Relaxed structures: P-421c Pd4S(110) on F-43m CdTe(110)

3 cells of Pd4S(110) on 4 of CdTe(110), with [1-11] along [1-10]; the film is strained by +3.8% and −4.8% in the plane and +0.9% along its normal. The learned potential PET-MAD placed the film on the substrate, for up to three pairs of terminations. DFT then relaxed up to 6 Å on each side of the interface, with the rest of the substrate held and the rest of the film rigid, and the same atoms of each slab alone.

The interface (40 Cd, 96 Pd, 24 S and 40 Te atoms), relaxed in r2SCAN+rVV10:
200
Lattice="9.2304 0 0 0 13.0538 0 0 0 50.4" pbc="T T F"
Te 4.613 5.041 7.315
Te 9.228 5.041 7.315
Te 4.613 11.568 7.315
Te 9.228 11.568 7.315
Cd 2.304 3.733 8.121
Cd 6.919 3.733 8.121
Cd 2.304 10.26 8.121
Cd 6.919 10.26 8.121
Cd 4.614 6.459 9.735
Cd 9.229 6.459 9.735
Cd 4.614 12.986 9.735
Cd 9.229 12.986 9.735
Te 2.305 1.579 9.863
Te 6.92 1.579 9.863
Te 2.305 8.106 9.863
Te 6.92 8.106 9.863
Cd 2.308 3.264 12.125
Cd 6.923 3.264 12.125
Te 0 4.895 12.125
Te 4.615 4.895 12.125
Cd 2.308 9.79 12.125
Cd 6.923 9.79 12.125
Te 0 11.422 12.125
Te 4.615 11.422 12.125
Cd 0 0 14.433
Cd 4.615 0 14.433
Te 2.308 1.632 14.433
Te 6.923 1.632 14.433
Cd 0 6.527 14.433
Cd 4.615 6.527 14.433
Te 2.308 8.159 14.433
Te 6.923 8.159 14.433
Cd 2.308 3.264 16.74
Cd 6.923 3.264 16.74
Te 0 4.895 16.74
Te 4.615 4.895 16.74
Cd 2.308 9.79 16.74
Cd 6.923 9.79 16.74
Te 0 11.422 16.74
Te 4.615 11.422 16.74
Cd 0 0 19.048
Cd 4.615 0 19.048
Te 2.308 1.632 19.048
Te 6.923 1.632 19.048
Cd 0 6.527 19.048
Cd 4.615 6.527 19.048
Te 2.308 8.159 19.048
Te 6.923 8.159 19.048
Cd 2.308 3.264 21.356
Cd 6.923 3.264 21.356
Te 0 4.895 21.356
Te 4.615 4.895 21.356
Cd 2.308 9.79 21.356
Cd 6.923 9.79 21.356
Te 0 11.422 21.356
Te 4.615 11.422 21.356
Cd 0 0 23.663
Cd 4.615 0 23.663
Te 2.308 1.632 23.663
Te 6.923 1.632 23.663
Cd 0 6.527 23.663
Cd 4.615 6.527 23.663
Te 2.308 8.159 23.663
Te 6.923 8.159 23.663
Te 4.33 4.584 25.641
Cd 2.514 9.957 25.788
Cd 6.829 3.362 25.859
Cd 7.032 9.813 25.929
Te 0.125 11.4 25.894
Te 9.078 5.024 26.032
Te 4.801 11.511 26.077
Cd 1.835 2.999 26.228
Cd 4.479 5.962 27.958
Te 2.515 8.211 28.109
Te 7.281 1.817 28.235
Te 3.117 1.418 28.392
Cd 9.198 12.703 28.374
Te 7.355 8.764 28.606
Pd 0.7 2.312 28.754
Cd 0.458 5.156 28.835
Cd 4.586 11.555 28.929
Pd 3.047 3.841 29.367
Pd 0.345 7.828 29.75
Pd 4.958 8.064 29.719
Pd 5.344 2.299 29.927
Pd 8.935 10.59 30
Pd 2.054 12.589 30
Pd 6.882 12.76 30.035
Pd 2.776 6.447 30.124
Pd 2.604 9.854 30.05
Pd 7.824 3.561 30.222
Pd 5.52 5.125 30.188
Pd 1.946 1.896 31.345
Pd 8.015 6.081 31.317
Pd 7.307 8.806 31.324
Pd 4.354 0.128 31.39
Pd 1.171 4.544 31.395
Pd 5.078 10.49 31.358
S 5.865 6.933 31.675
S 7.348 11.198 31.718
S 1.067 6.821 31.828
S 4.189 2.401 31.907
S 9.036 2.496 31.864
S 2.881 11.281 31.853
Pd 9.096 12.667 32.026
Pd 7.072 1.4 32.255
Pd 4.027 5.775 32.445
Pd 2.84 8.205 32.356
Pd 0.96 10.187 32.411
Pd 5.927 3.788 32.456
Pd 8.949 7.88 33.346
Pd 5.406 8.574 33.346
Pd 2.831 3.528 33.396
Pd 8.474 4.21 33.356
Pd 5.971 12.213 33.352
Pd 2.295 12.954 33.361
Pd 6.69 6.237 33.893
Pd 7.714 10.222 33.881
Pd 4.585 1.488 33.979
Pd 0.542 1.919 33.979
Pd 1.513 5.894 33.959
Pd 3.641 10.61 33.961
Pd 7.205 2.283 35.021
Pd 5.123 4.074 35.018
Pd 4.128 6.634 35.021
Pd 2.046 8.425 35.018
Pd 1.052 10.986 35.021
Pd 8.199 12.777 35.018
S 1.285 0.287 35.487
S 5.903 0.286 35.487
S 2.826 4.637 35.487
S 7.439 4.638 35.487
S 4.362 8.989 35.487
S 8.98 8.988 35.487
Pd 2.592 2.283 35.951
Pd 0.508 4.074 35.953
Pd 8.746 6.634 35.951
Pd 6.662 8.425 35.953
Pd 5.669 10.985 35.951
Pd 3.585 12.776 35.953
Pd 9.078 1.493 36.981
Pd 5.239 2.034 36.981
Pd 6.001 5.845 36.981
Pd 2.163 6.386 36.981
Pd 2.924 10.196 36.981
Pd 8.316 10.737 36.981
Pd 7.54 3.669 37.655
Pd 3.702 4.212 37.658
Pd 4.464 8.02 37.655
Pd 0.625 8.563 37.658
Pd 1.387 12.372 37.655
Pd 6.779 12.914 37.658
Pd 4.126 0.117 38.695
Pd 2.033 1.9 38.693
Pd 1.049 4.469 38.695
Pd 8.186 6.251 38.693
Pd 7.203 8.82 38.695
Pd 5.109 10.603 38.693
S 4.359 2.461 39.141
S 8.977 2.464 39.142
S 1.282 6.812 39.141
S 5.901 6.816 39.142
S 2.824 11.167 39.142
S 7.436 11.163 39.141
Pd 8.734 0.097 39.607
Pd 6.671 1.9 39.601
Pd 5.658 4.448 39.607
Pd 3.595 6.251 39.601
Pd 2.581 8.799 39.607
Pd 0.518 10.602 39.601
Pd 2.989 3.685 40.636
Pd 8.278 4.163 40.636
Pd 9.143 8.037 40.636
Pd 5.201 8.514 40.636
Pd 6.066 12.388 40.636
Pd 2.124 12.866 40.636
Pd 4.537 1.518 41.307
Pd 0.574 1.982 41.31
Pd 1.46 5.87 41.307
Pd 6.728 6.333 41.31
Pd 7.614 10.221 41.307
Pd 3.651 10.684 41.31
Pd 7.156 2.284 42.428
Pd 5.131 4.115 42.44
Pd 4.08 6.635 42.428
Pd 2.054 8.466 42.44
Pd 1.003 10.986 42.428
Pd 8.208 12.817 42.44
S 1.284 0.277 42.804
S 5.9 0.279 42.806
S 2.824 4.63 42.806
S 7.437 4.628 42.804
S 4.36 8.979 42.804
S 8.977 8.982 42.806
Pd 2.594 2.322 43.123
Pd 0.465 4.084 43.127
Pd 8.748 6.674 43.123
Pd 6.619 8.436 43.127
Pd 5.671 11.025 43.123
Pd 3.542 12.787 43.127

The strained slab of P-421c Pd4S(110) alone (96 Pd and 24 S atoms), relaxed in r2SCAN+rVV10:
120
Lattice="9.2304 0 0 0 13.0538 0 0 0 26.88" pbc="T T F"
Pd 8.79 1.069 6.906
Pd 5.732 2.178 6.907
Pd 5.714 5.42 6.906
Pd 2.653 6.529 6.906
Pd 2.636 9.772 6.906
Pd 8.807 10.88 6.906
Pd 7.856 3.725 7.139
Pd 3.536 3.952 7.145
Pd 4.777 8.076 7.141
Pd 0.458 8.303 7.145
Pd 1.7 12.428 7.141
Pd 6.612 12.655 7.146
Pd 4.2 0.183 8.143
Pd 1.947 1.851 8.137
Pd 1.125 4.535 8.145
Pd 8.101 6.201 8.138
Pd 7.277 8.885 8.144
Pd 5.024 10.553 8.137
S 4.212 2.418 8.618
S 9.073 2.582 8.622
S 1.134 6.769 8.618
S 5.996 6.933 8.622
S 7.288 11.119 8.618
S 2.919 11.284 8.622
Pd 7.177 1.449 9.257
Pd 5.92 3.822 9.25
Pd 4.1 5.8 9.257
Pd 2.842 8.173 9.251
Pd 1.023 10.152 9.257
Pd 8.996 12.524 9.251
Pd 2.826 3.547 10.191
Pd 8.46 4.273 10.189
Pd 8.979 7.898 10.191
Pd 5.382 8.624 10.188
Pd 5.902 12.25 10.19
Pd 2.305 12.976 10.188
Pd 4.582 1.54 10.79
Pd 0.526 1.942 10.794
Pd 1.505 5.891 10.79
Pd 6.679 6.293 10.794
Pd 7.659 10.243 10.791
Pd 3.603 10.645 10.794
Pd 7.174 2.318 11.861
Pd 5.092 4.109 11.858
Pd 4.097 6.669 11.861
Pd 2.015 8.46 11.858
Pd 1.021 11.02 11.861
Pd 8.168 12.812 11.858
S 1.254 0.322 12.327
S 5.872 0.321 12.328
S 2.795 4.672 12.328
S 7.408 4.673 12.327
S 4.331 9.024 12.327
S 8.949 9.023 12.328
Pd 2.561 2.317 12.791
Pd 0.477 4.109 12.793
Pd 8.714 6.669 12.791
Pd 6.631 8.46 12.793
Pd 5.638 11.02 12.791
Pd 3.554 12.811 12.793
Pd 9.046 1.528 13.821
Pd 5.208 2.069 13.821
Pd 5.97 5.88 13.821
Pd 2.131 6.42 13.821
Pd 2.893 10.231 13.821
Pd 8.285 10.772 13.821
Pd 7.509 3.704 14.495
Pd 3.671 4.247 14.498
Pd 4.433 8.055 14.495
Pd 0.594 8.598 14.498
Pd 1.356 12.406 14.495
Pd 6.748 12.949 14.498
Pd 4.095 0.152 15.535
Pd 2.001 1.935 15.533
Pd 1.018 4.504 15.535
Pd 8.155 6.286 15.533
Pd 7.172 8.855 15.535
Pd 5.078 10.638 15.533
S 4.328 2.496 15.981
S 8.946 2.499 15.982
S 1.251 6.847 15.981
S 5.87 6.851 15.982
S 2.793 11.202 15.982
S 7.404 11.198 15.981
Pd 8.703 0.132 16.447
Pd 6.64 1.935 16.441
Pd 5.627 4.483 16.447
Pd 3.563 6.286 16.441
Pd 2.55 8.834 16.447
Pd 0.487 10.637 16.441
Pd 2.958 3.72 17.476
Pd 8.247 4.198 17.476
Pd 9.112 8.071 17.476
Pd 5.17 8.549 17.476
Pd 6.035 12.423 17.476
Pd 2.093 12.901 17.476
Pd 4.506 1.553 18.147
Pd 0.543 2.017 18.15
Pd 1.429 5.905 18.147
Pd 6.696 6.368 18.15
Pd 7.583 10.256 18.147
Pd 3.62 10.719 18.15
Pd 7.125 2.319 19.268
Pd 5.1 4.15 19.28
Pd 4.048 6.67 19.268
Pd 2.023 8.501 19.28
Pd 0.972 11.021 19.268
Pd 8.177 12.852 19.28
S 1.253 0.312 19.644
S 5.869 0.314 19.646
S 2.792 4.665 19.646
S 7.406 4.663 19.644
S 4.329 9.014 19.644
S 8.946 9.016 19.646
Pd 2.563 2.357 19.963
Pd 0.434 4.119 19.967
Pd 8.716 6.709 19.963
Pd 6.588 8.471 19.967
Pd 5.64 11.06 19.963
Pd 3.511 12.822 19.967

The interface (40 Cd, 96 Pd, 24 S and 40 Te atoms), relaxed in r2SCAN+rVV10:
200
Lattice="9.2304 0 0 0 13.0538 0 0 0 50.4" pbc="T T F"
Te 4.613 5.041 7.13
Te 9.228 5.041 7.13
Te 4.613 11.568 7.13
Te 9.228 11.568 7.13
Cd 2.304 3.733 7.937
Cd 6.919 3.733 7.937
Cd 2.304 10.26 7.937
Cd 6.919 10.26 7.937
Cd 4.614 6.459 9.551
Cd 9.229 6.459 9.551
Cd 4.614 12.986 9.551
Cd 9.229 12.986 9.551
Te 2.305 1.579 9.679
Te 6.92 1.579 9.679
Te 2.305 8.106 9.679
Te 6.92 8.106 9.679
Cd 2.308 3.264 11.941
Cd 6.923 3.264 11.941
Te 0 4.895 11.941
Te 4.615 4.895 11.941
Cd 2.308 9.79 11.941
Cd 6.923 9.79 11.941
Te 0 11.422 11.941
Te 4.615 11.422 11.941
Cd 0 0 14.249
Cd 4.615 0 14.249
Te 2.308 1.632 14.249
Te 6.923 1.632 14.249
Cd 0 6.527 14.249
Cd 4.615 6.527 14.249
Te 2.308 8.159 14.249
Te 6.923 8.159 14.249
Cd 2.308 3.264 16.556
Cd 6.923 3.264 16.556
Te 0 4.895 16.556
Te 4.615 4.895 16.556
Cd 2.308 9.79 16.556
Cd 6.923 9.79 16.556
Te 0 11.422 16.556
Te 4.615 11.422 16.556
Cd 0 0 18.864
Cd 4.615 0 18.864
Te 2.308 1.632 18.864
Te 6.923 1.632 18.864
Cd 0 6.527 18.864
Cd 4.615 6.527 18.864
Te 2.308 8.159 18.864
Te 6.923 8.159 18.864
Cd 2.308 3.264 21.171
Cd 6.923 3.264 21.171
Te 0 4.895 21.171
Te 4.615 4.895 21.171
Cd 2.308 9.79 21.171
Cd 6.923 9.79 21.171
Te 0 11.422 21.171
Te 4.615 11.422 21.171
Cd 0 0 23.479
Cd 4.615 0 23.479
Te 2.308 1.632 23.479
Te 6.923 1.632 23.479
Cd 0 6.527 23.479
Cd 4.615 6.527 23.479
Te 2.308 8.159 23.479
Te 6.923 8.159 23.479
Cd 2.437 3.44 25.587
Te 9.227 4.785 25.634
Cd 6.816 3.3 25.748
Cd 2.308 9.822 25.788
Cd 6.935 9.813 25.781
Te 4.641 11.435 25.801
Te 9.226 11.436 25.831
Te 4.642 5.053 25.91
Te 2.436 1.69 27.814
Cd 4.929 0.268 27.879
Cd 0.169 6.343 27.883
Te 6.843 7.904 27.865
Te 7.253 1.881 28.128
Te 2.235 8.199 28.095
Cd 0.146 12.94 28.217
Cd 4.495 6.43 28.499
Pd 2.089 3.046 30.091
Pd 9.168 4.816 30.145
Pd 8.364 7.515 30.1
Pd 6.249 9.29 30.067
Pd 2.972 0.377 30.152
Pd 5.237 11.845 30.203
Pd 6.757 2.916 30.636
S 2.322 5.315 30.573
S 6.939 5.282 30.574
Pd 1.69 9.206 30.565
S 4.03 9.787 30.601
S 8.565 9.795 30.619
Pd 4.652 4.78 30.737
Pd 0.62 11.736 30.712
S 0.778 1.035 30.793
S 5.418 0.986 30.812
Pd 7.727 0.362 30.957
Pd 3.608 7.326 30.994
Pd 0.904 6.551 32.023
Pd 6.317 7.087 31.957
Pd 3.209 11.435 32.033
Pd 3.955 2.201 32.067
Pd 0.181 2.798 32.121
Pd 7.1 10.908 32.085
Pd 2.493 4.381 32.679
Pd 7.781 4.891 32.709
Pd 8.7 8.756 32.683
Pd 4.812 9.238 32.693
Pd 1.707 0.53 32.802
Pd 5.542 0.025 32.851
Pd 6.196 2.658 33.638
Pd 2.119 9.496 33.636
Pd 8.261 0.837 33.735
Pd 5.165 5.194 33.679
Pd 0.079 11.332 33.711
Pd 3.086 6.954 33.76
S 3.9 3.186 34.234
S 8.491 3.189 34.242
S 0.822 7.527 34.204
S 5.436 7.499 34.207
S 2.381 11.822 34.238
S 7.026 11.855 34.249
Pd 0.574 5.175 34.646
Pd 7.724 6.967 34.63
Pd 3.659 0.818 34.713
Pd 1.587 2.633 34.681
Pd 6.761 9.518 34.666
Pd 4.657 11.284 34.681
Pd 0.925 0.03 35.692
Pd 6.317 0.571 35.691
Pd 7.079 4.381 35.692
Pd 3.24 4.922 35.691
Pd 4.002 8.732 35.692
Pd 0.164 9.273 35.691
Pd 8.618 2.205 36.365
Pd 4.78 2.748 36.368
Pd 5.542 6.557 36.365
Pd 1.703 7.099 36.368
Pd 2.465 10.908 36.365
Pd 7.857 11.451 36.368
Pd 3.124 0.435 37.393
Pd 2.13 2.995 37.396
Pd 0.047 4.786 37.393
Pd 8.283 7.346 37.396
Pd 6.201 9.138 37.393
Pd 5.206 11.698 37.396
S 0.827 0.998 37.863
S 5.44 0.999 37.862
S 6.981 5.349 37.863
S 2.363 5.35 37.862
S 3.904 9.7 37.863
S 8.517 9.701 37.862
Pd 7.74 0.434 38.328
Pd 6.747 2.995 38.327
Pd 4.663 4.786 38.328
Pd 3.67 7.346 38.327
Pd 1.586 9.137 38.328
Pd 0.593 11.697 38.327
Pd 4.181 2.22 39.416
Pd 0.093 2.593 39.416
Pd 1.104 6.571 39.416
Pd 6.247 6.944 39.416
Pd 7.258 10.922 39.416
Pd 3.17 11.295 39.416
Pd 1.888 0.599 39.981
Pd 2.386 4.215 39.98
Pd 8.042 4.95 39.981
Pd 8.539 8.566 39.98
Pd 4.965 9.301 39.981
Pd 5.462 12.917 39.98
Pd 8.565 0.129 40.913
Pd 6.755 2.113 40.914
Pd 5.488 4.48 40.913
Pd 3.679 6.465 40.914
Pd 2.411 8.831 40.913
Pd 0.602 10.816 40.914
S 3.778 3.087 41.579
S 8.64 3.259 41.579
S 0.701 7.438 41.579
S 5.563 7.61 41.579
S 6.854 11.789 41.579
S 2.486 11.962 41.579
Pd 3.759 0.85 42.045
Pd 1.528 2.534 42.044
Pd 0.682 5.201 42.045
Pd 7.682 6.886 42.044
Pd 6.836 9.552 42.045
Pd 4.605 11.237 42.044
Pd 1.24 0.049 43.035
Pd 6.195 0.291 43.039
Pd 7.393 4.4 43.035
Pd 3.118 4.643 43.039
Pd 4.317 8.751 43.035
Pd 0.041 8.994 43.039
Pd 8.369 1.736 43.266
Pd 5.304 2.836 43.268
Pd 5.293 6.087 43.266
Pd 2.228 7.188 43.268
Pd 2.216 10.438 43.266
Pd 8.381 11.539 43.268

The strained slab of P-421c Pd4S(110) alone (96 Pd and 24 S atoms), relaxed in r2SCAN+rVV10:
120
Lattice="9.2304 0 0 0 13.0538 0 0 0 26.88" pbc="T T F"
Pd 3.079 0.44 6.937
Pd 2.164 3.056 6.926
Pd 0.003 4.791 6.937
Pd 8.318 7.407 6.926
Pd 6.156 9.142 6.937
Pd 5.241 11.758 6.926
S 0.828 1 7.234
S 5.456 1.018 7.237
S 2.38 5.37 7.237
S 6.981 5.351 7.234
S 3.904 9.703 7.234
S 8.533 9.721 7.237
Pd 7.747 0.492 7.661
Pd 6.708 3.022 7.676
Pd 4.67 4.843 7.661
Pd 3.631 7.374 7.676
Pd 1.594 9.195 7.661
Pd 0.555 11.725 7.675
Pd 4.081 2.228 8.743
Pd 0.146 2.693 8.735
Pd 1.005 6.58 8.743
Pd 6.3 7.045 8.736
Pd 7.159 10.931 8.743
Pd 3.223 11.396 8.736
Pd 5.57 0.03 9.409
Pd 1.72 0.561 9.415
Pd 2.493 4.382 9.409
Pd 7.874 4.912 9.415
Pd 8.646 8.733 9.409
Pd 4.797 9.263 9.415
Pd 8.302 0.793 10.437
Pd 6.234 2.599 10.444
Pd 5.225 5.144 10.437
Pd 3.158 6.951 10.444
Pd 2.148 9.496 10.437
Pd 0.081 11.302 10.444
S 3.921 3.168 10.902
S 8.534 3.158 10.9
S 0.845 7.519 10.902
S 5.457 7.51 10.9
S 2.38 11.861 10.9
S 6.998 11.871 10.902
Pd 3.684 0.821 11.366
Pd 1.596 2.614 11.364
Pd 0.607 5.172 11.366
Pd 7.75 6.965 11.364
Pd 6.761 9.524 11.366
Pd 4.673 11.316 11.364
Pd 0.941 0.036 12.383
Pd 6.334 0.577 12.383
Pd 7.095 4.387 12.383
Pd 3.257 4.928 12.383
Pd 4.018 8.739 12.383
Pd 0.18 9.28 12.383
Pd 8.635 2.212 13.057
Pd 4.796 2.754 13.06
Pd 5.558 6.563 13.057
Pd 1.72 7.106 13.06
Pd 2.481 10.914 13.057
Pd 7.873 11.457 13.06
Pd 3.14 0.441 14.085
Pd 2.146 3.001 14.088
Pd 0.063 4.793 14.085
Pd 8.3 7.353 14.088
Pd 6.217 9.144 14.085
Pd 5.223 11.704 14.088
S 0.843 1.004 14.554
S 5.456 1.005 14.554
S 2.38 5.356 14.554
S 6.997 5.355 14.554
S 3.92 9.707 14.554
S 8.533 9.708 14.554
Pd 7.756 0.441 15.02
Pd 6.763 3.001 15.018
Pd 4.679 4.792 15.02
Pd 3.686 7.352 15.018
Pd 1.603 9.143 15.02
Pd 0.609 11.704 15.018
Pd 4.197 2.226 16.108
Pd 0.11 2.599 16.108
Pd 1.12 6.577 16.108
Pd 6.263 6.95 16.108
Pd 7.274 10.929 16.108
Pd 3.186 11.301 16.108
Pd 1.904 0.605 16.672
Pd 2.402 4.221 16.671
Pd 8.058 4.956 16.672
Pd 8.555 8.572 16.671
Pd 4.981 9.307 16.672
Pd 5.479 12.924 16.671
Pd 8.581 0.135 17.605
Pd 6.772 2.119 17.606
Pd 5.504 4.486 17.605
Pd 3.695 6.471 17.606
Pd 2.427 8.838 17.605
Pd 0.618 10.822 17.606
S 3.794 3.093 18.271
S 8.656 3.265 18.271
S 0.717 7.444 18.271
S 5.579 7.617 18.271
S 6.871 11.796 18.271
S 2.502 11.968 18.271
Pd 3.775 0.856 18.737
Pd 1.544 2.54 18.736
Pd 0.699 5.207 18.737
Pd 7.698 6.892 18.736
Pd 6.852 9.559 18.737
Pd 4.621 11.243 18.736
Pd 1.256 0.055 19.727
Pd 6.211 0.298 19.731
Pd 7.41 4.406 19.727
Pd 3.134 4.649 19.731
Pd 4.333 8.758 19.727
Pd 0.058 9 19.731
Pd 8.386 1.742 19.958
Pd 5.321 2.843 19.96
Pd 5.309 6.093 19.958
Pd 2.244 7.194 19.96
Pd 2.232 10.444 19.958
Pd 8.398 11.545 19.96
